Relaxed structures from a DFT study of Ce on Zr's site in HfZrO4 (P21)

They can include metastable forms and reference structures, such as a clean host or a free molecule. Learned potentials proposed many of the starting structures, and made any amorphous part.

A periodic cell (CeHf16O64Zr15, charge +2), relaxed in DD-RSH-CAM:
96
Lattice="-0.0046 0 10.5321 10.0993 0 5.2652 -0.0023 10.1551 5.266" pbc="T T T"
O 2.321 0.782 1.756
Ce 1.196 2.456 2.615
O 2.927 3.377 3.375
O 5.192 1.27 3.84
O 0.16 6.324 3.816
O 0.066 1.197 3.888
O 0.122 3.817 4.144
O 2.729 0.891 4.445
O 7.886 0.771 4.532
O 2.826 5.859 4.517
Hf 3.892 2.552 5.115
Hf 1.184 5.088 5.452
O 7.277 3.312 5.983
O 2.215 8.37 5.987
O 2.24 3.336 6.107
O 9.921 1.224 6.427
O 4.874 1.264 6.436
O 4.869 6.335 6.473
O 4.857 3.801 6.713
O 2.194 0.782 7.146
O 7.236 0.752 7.157
O 2.206 5.848 7.163
O 7.24 5.808 7.181
Zr 1.039 2.505 7.664
Zr 6.26 2.544 7.689
Zr 1.203 7.633 7.729
Zr 6.256 7.605 7.752
Zr 8.916 5.062 8.044
Zr 3.904 5.17 8.035
Zr 3.897 10.13 8.061
O 7.933 3.264 8.592
O 2.839 8.442 8.634
O 7.907 8.36 8.638
O 2.659 3.339 8.938
O 0.172 1.261 9.101
O 5.249 1.263 9.059
O 0.143 6.365 9.086
O 5.215 6.357 9.1
O 0.109 3.842 9.267
O 5.209 3.809 9.288
O 0.167 8.868 9.334
O 5.223 8.891 9.34
O 2.806 5.947 9.719
O 2.896 0.728 9.764
O 7.861 0.73 9.8
O 7.879 5.822 9.792
Hf 4.123 2.38 10.365
Hf 8.84 2.518 10.372
O 2.338 3.414 10.353
Hf 3.861 7.628 10.36
Hf 8.921 7.59 10.365
Hf 1.099 5.208 10.577
Hf 6.218 5.071 10.688
Hf 1.169 10.127 10.703
Hf 6.243 10.141 10.694
O 7.178 3.271 11.23
O 2.214 8.392 11.264
O 7.278 8.38 11.269
O 4.967 1.198 11.739
O 9.911 1.275 11.732
O 4.861 6.34 11.711
O 9.928 6.336 11.725
O 9.862 3.796 11.931
O 4.818 3.757 11.951
O 4.889 8.874 11.952
O 9.952 8.869 11.962
O 7.271 0.733 12.446
O 2.183 5.743 12.358
O 7.204 5.808 12.42
Zr 6.242 2.522 13.033
Zr 1.176 7.591 13.004
Zr 6.22 7.613 12.99
Zr 3.883 5.127 13.324
Zr 8.875 5.079 13.306
Zr 3.842 10.127 13.298
Zr 8.866 10.101 13.297
O 7.897 3.276 13.868
O 2.853 8.343 13.868
O 7.88 8.357 13.898
O 5.223 6.362 14.378
O 5.25 3.816 14.61
O 0.178 8.857 14.599
O 5.213 8.884 14.598
O 7.889 5.838 15.062
Hf 8.928 2.535 15.615
Hf 3.865 7.613 15.623
Hf 8.912 7.623 15.621
Hf 1.196 10.125 15.925
Hf 6.241 5.079 15.956
Hf 6.278 10.065 15.97
O 7.263 8.342 16.544
O 9.901 6.382 16.981
O 10.035 3.837 17.133
O 4.891 8.848 17.243
O 9.942 8.893 17.235
Zr 8.9 10.129 18.611

A periodic cell (CeHf16O64Zr15), relaxed in DD-RSH-CAM:
96
Lattice="-0.0046 0 10.5321 10.0993 0 5.2652 -0.0023 10.1551 5.266" pbc="T T T"
O 2.217 0.616 1.854
Ce 1.239 2.496 2.527
O 2.967 3.355 3.387
O 5.209 1.275 3.845
O 0.163 6.344 3.828
O 0.081 1.206 3.891
O 0.113 3.833 4.136
O 2.772 0.84 4.475
O 7.884 0.755 4.536
O 2.847 5.84 4.541
Hf 3.898 2.552 5.116
Hf 1.184 5.078 5.449
O 2.205 3.3 5.974
O 7.249 3.277 5.99
O 2.178 8.314 5.962
O 9.905 1.222 6.43
O 4.873 1.264 6.453
O 4.882 6.343 6.454
O 4.889 3.807 6.698
O 2.194 0.745 7.152
O 7.228 0.735 7.178
O 2.19 5.818 7.183
O 7.247 5.823 7.181
Zr 1.187 2.532 7.738
Zr 6.241 2.531 7.736
Zr 1.183 7.612 7.737
Zr 6.238 7.605 7.736
Zr 3.863 5.076 8.058
Zr 8.91 5.069 8.067
Zr 3.884 10.135 8.072
O 2.874 3.281 8.596
O 7.903 3.275 8.623
O 2.855 8.365 8.625
O 7.893 8.364 8.626
O 0.159 1.261 9.09
O 5.201 1.272 9.091
O 0.161 6.337 9.095
O 5.21 6.351 9.096
O 0.185 3.8 9.333
O 5.229 3.815 9.338
O 0.165 8.863 9.344
O 5.21 8.892 9.345
O 2.827 0.762 9.787
O 7.842 0.755 9.806
O 2.839 5.845 9.799
O 7.88 5.843 9.806
Hf 3.883 2.531 10.339
Hf 8.886 2.518 10.39
Hf 3.858 7.605 10.36
Hf 8.912 7.599 10.364
Hf 1.172 5.078 10.688
Hf 6.227 5.075 10.704
Hf 1.162 10.145 10.706
Hf 6.231 10.147 10.701
O 2.249 3.335 11.21
O 7.25 3.307 11.267
O 2.206 8.382 11.251
O 7.258 8.379 11.26
O 4.866 1.276 11.728
O 9.915 1.268 11.736
O 9.921 6.337 11.723
O 4.882 6.359 11.719
O 4.897 3.821 11.969
O 9.94 3.801 11.987
O 4.881 8.886 11.965
O 9.926 8.863 11.967
O 7.231 0.751 12.442
O 2.192 5.821 12.44
O 7.241 5.83 12.444
Zr 6.229 2.543 13.013
Zr 1.178 7.609 13
Zr 6.228 7.62 12.997
Zr 8.898 -0.001 13.329
Zr 3.888 5.112 13.325
Zr 8.913 5.067 13.325
Zr 8.879 10.117 13.326
Zr 3.852 10.151 13.323
O 7.915 3.277 13.888
O 2.847 8.365 13.885
O 7.895 8.351 13.896
O 5.222 6.362 14.367
O 5.27 3.82 14.612
O 0.151 8.872 14.597
O 5.208 8.893 14.607
O 7.9 5.824 15.082
Hf 8.92 2.531 15.627
Hf 3.861 7.602 15.629
Hf 8.914 7.6 15.636
Hf 1.17 10.112 15.939
Hf 6.242 5.068 15.972
Hf 6.209 10.143 15.972
O 7.25 8.371 16.523
O 9.936 6.364 16.989
O 9.885 3.837 17.182
O 4.874 8.876 17.236
O 9.929 8.891 17.232

A periodic cell (CeHf16O64Zr15, charge -1, net moment 1 μB), relaxed in DD-RSH-CAM:
96
Lattice="-0.0046 0 10.5321 10.0993 0 5.2652 -0.0023 10.1551 5.266" pbc="T T T"
O 2.229 0.475 1.836
Ce 1.261 2.497 2.56
O 3.073 3.403 3.428
O 0.167 6.352 3.822
O 5.211 1.28 3.853
O 0.031 1.16 3.956
O 0.05 3.87 4.182
O 2.772 0.84 4.478
O 7.873 0.756 4.53
O 2.851 5.85 4.547
Hf 3.913 2.57 5.106
Hf 1.148 0.001 5.439
Hf 1.183 5.078 5.446
O 2.152 8.259 5.936
O 2.194 3.289 5.958
O 7.239 3.26 5.991
O 9.859 1.177 6.416
O 4.868 1.26 6.458
O 4.881 6.342 6.456
O 4.889 3.811 6.692
O 2.183 0.74 7.151
O 7.216 0.722 7.183
O 2.184 5.801 7.189
O 7.251 5.824 7.188
Zr 1.19 2.536 7.743
Zr 6.238 2.524 7.734
Zr 1.187 7.608 7.733
Zr 6.239 7.605 7.736
Zr 3.849 0.004 8.057
Zr 3.864 5.08 8.057
Zr 8.92 5.06 8.063
Zr 3.876 10.128 8.075
O 2.897 3.272 8.562
O 7.896 3.268 8.617
O 2.868 8.339 8.619
O 7.892 8.366 8.622
O 0.161 1.265 9.101
O 5.192 1.274 9.088
O 0.158 6.333 9.09
O 5.213 6.352 9.093
O 0.207 3.798 9.318
O 5.235 3.821 9.335
O 0.176 8.843 9.337
O 5.214 8.887 9.35
O 2.818 0.772 9.783
O 7.801 0.761 9.802
O 2.84 5.855 9.788
O 7.873 5.855 9.806
Hf 3.882 2.544 10.336
Hf 8.878 2.511 10.4
Hf 3.855 7.603 10.36
Hf 8.913 7.597 10.362
Hf 1.173 5.079 10.688
Hf 6.231 5.079 10.706
Hf 6.228 10.153 10.702
O 2.291 3.398 11.154
O 2.203 8.388 11.244
O 7.253 3.314 11.275
O 7.256 8.379 11.255
O 4.857 1.285 11.732
O 9.916 6.325 11.719
O 4.895 6.368 11.711
O 9.902 1.276 11.765
O 4.92 3.833 11.971
O 9.948 3.801 12
O 9.916 8.84 11.968
O 4.878 8.889 11.967
O 7.222 0.749 12.443
O 2.199 5.838 12.442
O 7.245 5.833 12.45
Zr 6.232 2.552 13.024
Zr 1.175 7.619 12.994
Zr 6.229 7.626 12.994
Zr 8.896 0.012 13.338
Zr 3.896 5.113 13.333
Zr 8.92 5.06 13.323
Zr 8.879 10.115 13.328
O 7.937 3.267 13.883
O 7.894 8.346 13.896
O 2.849 8.371 13.88
O 5.229 6.372 14.371
O 5.344 3.826 14.614
O 0.145 8.874 14.591
O 5.204 8.899 14.604
O 7.91 5.82 15.088
Hf 8.935 2.539 15.64
Hf 3.858 7.602 15.628
Hf 8.916 7.601 15.635
Hf 1.165 10.105 15.95
Hf 6.255 5.069 15.978
Hf 6.194 10.147 15.974
O 7.244 8.367 16.519
O 9.945 6.391 16.991
O 9.823 3.884 17.122
O 4.869 8.872 17.235
O 9.921 8.905 17.226

A periodic cell (CeHf16O64Zr15, charge -2), relaxed in DD-RSH-CAM:
96
Lattice="-0.0046 0 10.5321 10.0993 0 5.2652 -0.0023 10.1551 5.266" pbc="T T T"
O 2.127 0.375 1.856
Ce 1.333 2.427 2.57
Zr 3.881 0.003 2.8
O 3.01 3.516 3.497
O 0.171 6.341 3.814
O 0.016 1.159 3.95
O 5.285 1.28 3.914
O 0.06 3.856 4.186
O 7.896 0.728 4.541
O 2.723 0.915 4.511
O 2.856 5.889 4.557
Hf 3.902 2.569 5.092
Hf 1.144 0.014 5.432
Hf 6.211 0.005 5.423
Hf 1.198 5.075 5.44
O 2.139 8.231 5.915
O 2.21 3.311 6.001
O 7.24 3.254 5.988
O 9.839 1.175 6.42
O 4.847 1.269 6.475
O 4.882 6.341 6.458
O 4.894 3.814 6.693
O 2.164 0.737 7.175
O 7.202 0.718 7.181
O 2.181 5.796 7.2
O 7.255 5.816 7.19
Zr 1.188 2.541 7.748
Zr 6.233 2.522 7.736
Zr 1.195 7.622 7.724
Zr 6.224 7.617 7.729
Zr 3.845 0.015 8.05
Zr 8.932 5.041 8.059
Zr 3.86 5.079 8.059
O 2.9 3.267 8.574
O 7.893 3.267 8.616
O 2.849 8.31 8.639
O 7.896 8.35 8.611
O 0.162 1.262 9.103
O 5.188 1.277 9.079
O 0.164 6.328 9.085
O 5.215 6.342 9.09
O 0.211 3.795 9.322
O 5.238 3.818 9.341
O 0.176 8.845 9.33
O 5.241 8.869 9.333
O 2.829 0.763 9.806
O 7.799 0.771 9.793
O 2.853 5.834 9.804
O 7.877 5.838 9.81
Hf 3.891 2.543 10.345
Hf 3.849 7.616 10.342
Hf 8.879 2.515 10.392
Hf 8.909 7.587 10.355
Hf 1.177 5.069 10.697
Hf 6.228 5.082 10.71
O 2.294 3.388 11.167
O 2.206 8.405 11.25
O 7.254 3.321 11.278
O 7.254 8.368 11.251
O 4.906 1.302 11.699
O 9.915 6.315 11.711
O 4.899 6.383 11.708
O 9.897 1.28 11.763
O 9.889 8.826 11.945
O 4.869 8.901 11.946
O 4.905 3.845 11.982
O 9.947 3.799 12.004
O 7.225 0.736 12.447
O 2.207 5.863 12.434
O 7.243 5.833 12.457
Zr 6.213 2.549 13.025
Zr 1.176 7.627 12.991
Zr 6.226 7.642 12.98
Zr 8.89 0.008 13.338
Zr 3.894 5.147 13.345
Zr 8.92 5.059 13.318
Zr 8.882 10.121 13.311
O 7.937 3.258 13.88
O 7.897 8.346 13.89
O 2.854 8.38 13.875
O 5.242 6.387 14.38
O 5.338 3.837 14.602
O 0.142 8.86 14.573
O 5.219 8.911 14.569
O 7.917 5.809 15.091
Hf 8.938 2.531 15.642
Hf 3.872 7.625 15.628
Hf 8.925 7.6 15.627
Hf 1.153 10.09 15.948
Hf 6.257 5.07 15.982
Hf 6.199 10.142 15.963
O 7.255 8.358 16.512
O 9.949 6.386 16.988
O 9.846 3.865 17.133
O 4.875 8.871 17.179
O 9.915 8.902 17.217

A periodic cell (CeHf16O64Zr15, charge +1, net moment 1 μB), relaxed in DD-RSH-CAM:
96
Lattice="-0.0046 0 10.5321 10.0993 0 5.2652 -0.0023 10.1551 5.266" pbc="T T T"
O 2.235 0.626 1.778
Ce 1.249 2.491 2.533
O 2.963 3.367 3.392
O 5.204 1.273 3.822
O 0.165 6.334 3.82
O 0.08 1.207 3.909
O 0.118 3.828 4.129
O 7.907 0.76 4.538
O 2.751 0.851 4.462
O 2.843 5.85 4.534
Hf 3.902 2.556 5.107
Hf 1.182 5.08 5.44
O 2.21 3.301 5.987
O 7.253 3.275 5.992
O 2.157 8.322 5.963
O 4.881 1.243 6.418
O 4.875 6.339 6.449
O 9.852 1.219 6.482
O 4.889 3.794 6.696
O 7.202 0.713 7.185
O 2.218 0.753 7.229
O 2.191 5.814 7.18
O 7.252 5.83 7.171
Zr 6.245 2.521 7.731
Zr 1.186 2.554 7.739
Zr 1.185 7.595 7.748
Zr 6.235 7.607 7.726
Zr 3.869 5.078 8.041
Zr 8.914 5.061 8.05
Zr 3.878 10.13 8.065
O 2.884 3.257 8.627
O 7.907 3.268 8.617
O 2.844 8.371 8.625
O 7.88 8.374 8.624
O 0.208 1.245 9.139
O 5.141 1.283 9.08
O 0.161 6.338 9.1
O 5.208 6.354 9.086
O 0.193 3.801 9.324
O 5.256 3.842 9.329
O 5.199 8.893 9.337
O 0.163 8.868 9.362
O 2.764 0.786 9.804
O 7.824 0.774 9.81
O 2.845 5.84 9.787
O 7.884 5.835 9.79
Hf 3.858 7.593 10.348
Hf 8.888 2.528 10.393
Hf 3.945 2.641 10.37
Hf 8.893 7.568 10.353
Hf 1.18 5.077 10.69
Hf 6.244 5.095 10.703
Hf 1.159 10.141 10.72
Hf 6.253 10.137 10.673
O 2.269 3.353 11.225
O 7.247 3.313 11.268
O 2.23 8.408 11.262
O 7.26 8.366 11.253
O 4.846 1.28 11.693
O 9.923 6.337 11.722
O 4.889 6.359 11.716
O 9.927 1.275 11.759
O 4.905 8.87 11.946
O 4.903 3.83 11.958
O 9.937 3.806 11.977
O 9.902 8.859 11.988
O 7.227 0.75 12.445
O 2.206 5.844 12.429
O 7.253 5.833 12.44
Zr 6.243 2.544 13.014
Zr 1.187 7.609 13.007
Zr 6.248 7.603 12.999
Zr 3.919 10.107 13.237
Zr 3.886 5.122 13.327
Zr 8.922 5.07 13.327
Zr 8.851 10.127 13.367
O 7.925 3.27 13.889
O 2.852 8.384 13.885
O 7.892 8.351 13.909
O 5.222 6.367 14.368
O 5.275 3.82 14.604
O 0.125 8.853 14.607
O 5.197 8.906 14.599
O 7.901 5.82 15.078
Hf 8.925 2.546 15.631
Hf 3.846 7.606 15.627
Hf 8.913 7.594 15.648
Hf 6.242 5.068 15.97
Hf 1.018 10.067 16.015
Hf 6.202 10.142 15.972
O 7.246 8.38 16.521
O 9.944 6.361 16.989
O 9.9 3.83 17.176
O 4.864 8.879 17.229
O 9.936 8.89 17.243
Zr 8.899 10.152 18.597
